Relaxed structures: P63mc CdBr2(0001) on Pmn21 Cu2HgSiSe4(010)

4 cells of CdBr2(0001) on 1 of Cu2HgSiSe4(010), with [1-100] along [001]; the film is strained by +0.3% and −4.9% in the plane and +2.7% along its normal. The learned potential PET-MAD placed the film on the substrate, for up to three pairs of terminations. DFT then relaxed up to 6 Å on each side of the interface, with the rest of the substrate held and the rest of the film rigid, and the same atoms of each slab alone.

The interface (32 Br, 16 Cd, 16 Cu, 8 Hg, 32 Se and 8 Si atoms), relaxed in r2SCAN+rVV10:
112
Lattice="6.5741 0 0 0 8.0027 0 0 0 64" pbc="T T F"
Se 0.906 2.204 6.805
Se 0.906 5.802 6.807
Se 4.384 3.998 7.535
Cu 3.06 2.074 7.678
Cu 3.062 5.92 7.675
Si 0.088 4.004 7.943
Hg 0.127 0.005 8.099
Se 3.989 7.999 8.239
Hg 3.29 3.996 10.069
Se 0.615 4.004 10.194
Si 3.332 -0.001 10.426
Se 1.048 0 10.624
Cu 0.007 2.009 11.371
Cu 0.007 5.994 11.371
Se 4.195 1.814 11.502
Se 4.195 6.189 11.502
Se 0.908 2.187 13.616
Se 0.908 5.815 13.616
Cu 3.294 1.993 13.747
Cu 3.294 6.01 13.747
Se 4.335 4.001 14.517
Si 0.053 4.001 14.733
Se 3.908 0 14.928
Hg 6.564 0 14.917
Se 0.621 4.001 16.962
Hg 3.277 4.001 16.972
Si 3.34 0 17.156
Se 1.048 0 17.372
Cu 0.007 2.009 18.143
Cu 0.007 5.994 18.143
Se 4.195 1.814 18.274
Se 4.195 6.189 18.274
Se 0.908 2.187 20.388
Se 0.908 5.815 20.388
Cu 3.294 1.993 20.519
Cu 3.294 6.01 20.519
Se 4.335 4.001 21.29
Si 0.053 4.001 21.505
Se 3.908 0 21.7
Hg 6.564 0 21.69
Se 0.621 4.001 23.734
Hg 3.277 4.001 23.744
Si 3.34 0 23.928
Se 1.048 0 24.144
Cu 0.007 2.009 24.915
Cu 0.007 5.994 24.915
Se 4.195 1.814 25.046
Se 4.195 6.189 25.046
Se 0.908 2.187 27.16
Se 0.908 5.815 27.16
Cu 3.291 1.987 27.287
Cu 3.291 6.016 27.287
Se 4.337 4.002 28.025
Si 0.048 4.001 28.253
Se 3.917 0.001 28.435
Hg 0.029 0 28.576
Se 0.709 4.001 30.451
Hg 3.416 4.008 30.534
Si 3.388 0.003 30.672
Cu 6.375 1.917 31.02
Cu 6.375 6.083 31.022
Se 1.103 0 31.118
Se 4.19 1.811 31.805
Se 4.192 6.2 31.808
Br 1.682 2.015 34.679
Br 5.007 4.012 34.696
Br 1.681 6.013 34.68
Br 5.02 0.011 34.782
Cd 2.761 0.013 36.302
Cd 6.07 2.021 36.343
Cd 2.772 4.015 36.272
Cd 6.069 6.005 36.343
Br 0.576 0.012 37.944
Br 3.829 2.028 37.911
Br 0.572 4.014 37.929
Br 3.828 6.001 37.913
Br 2.803 0.014 41.105
Br 6.09 2.014 41.105
Br 2.803 4.015 41.105
Br 6.09 6.016 41.105
Cd 5.009 0.015 42.718
Cd 1.722 2.016 42.718
Cd 5.009 4.017 42.718
Cd 1.722 6.018 42.718
Br 0.637 0.016 44.338
Br 3.924 2.017 44.338
Br 0.637 4.018 44.338
Br 3.924 6.018 44.338
Br 2.849 0.027 47.578
Br 6.136 2.027 47.578
Br 2.849 4.028 47.578
Br 6.136 6.029 47.578
Cd 0.643 0.024 49.192
Cd 3.93 2.025 49.192
Cd 0.643 4.025 49.192
Cd 3.93 6.026 49.192
Br 5.017 0.024 50.813
Br 1.73 2.025 50.813
Br 5.017 4.026 50.813
Br 1.73 6.026 50.813
Br 2.714 0.023 53.998
Br 6.001 2.023 53.998
Br 2.714 4.024 53.998
Br 6.001 6.025 53.998
Cd 4.924 0.026 55.604
Cd 1.637 2.026 55.604
Cd 4.924 4.027 55.604
Cd 1.637 6.028 55.604
Br 0.56 0.025 57.22
Br 3.848 2.026 57.22
Br 0.56 4.026 57.22
Br 3.848 6.027 57.22

The strained slab of P63mc CdBr2(0001) alone (32 Br and 16 Cd atoms), relaxed in r2SCAN+rVV10:
48
Lattice="6.5741 0 0 0 8.0027 0 0 0 35.84" pbc="T T F"
Br 4.902 0.012 6.664
Br 1.614 2.013 6.662
Br 4.902 4.014 6.662
Br 1.615 6.012 6.662
Cd 2.696 0.014 8.269
Cd 5.982 2.015 8.274
Cd 2.696 4.015 8.273
Cd 5.983 6.015 8.275
Br 0.488 0.014 9.878
Br 3.773 2.014 9.879
Br 0.487 4.017 9.88
Br 3.773 6.016 9.879
Br 2.77 0.015 13.064
Br 6.057 2.015 13.064
Br 2.77 4.016 13.064
Br 6.057 6.017 13.064
Cd 4.977 0.017 14.676
Cd 1.69 2.017 14.676
Cd 4.977 4.018 14.676
Cd 1.69 6.019 14.676
Br 0.604 0.017 16.297
Br 3.891 2.018 16.297
Br 0.604 4.019 16.297
Br 3.891 6.019 16.297
Br 2.816 0.028 19.537
Br 6.103 2.028 19.537
Br 2.816 4.029 19.537
Br 6.103 6.03 19.537
Cd 0.61 0.025 21.151
Cd 3.897 2.026 21.151
Cd 0.61 4.026 21.151
Cd 3.897 6.027 21.151
Br 4.984 0.025 22.772
Br 1.697 2.026 22.772
Br 4.984 4.027 22.772
Br 1.697 6.027 22.772
Br 2.681 0.024 25.956
Br 5.968 2.024 25.956
Br 2.681 4.025 25.956
Br 5.968 6.026 25.956
Cd 4.891 0.027 27.562
Cd 1.604 2.027 27.562
Cd 4.891 4.028 27.562
Cd 1.604 6.029 27.562
Br 0.528 0.026 29.178
Br 3.815 2.027 29.178
Br 0.528 4.027 29.178
Br 3.815 6.028 29.178
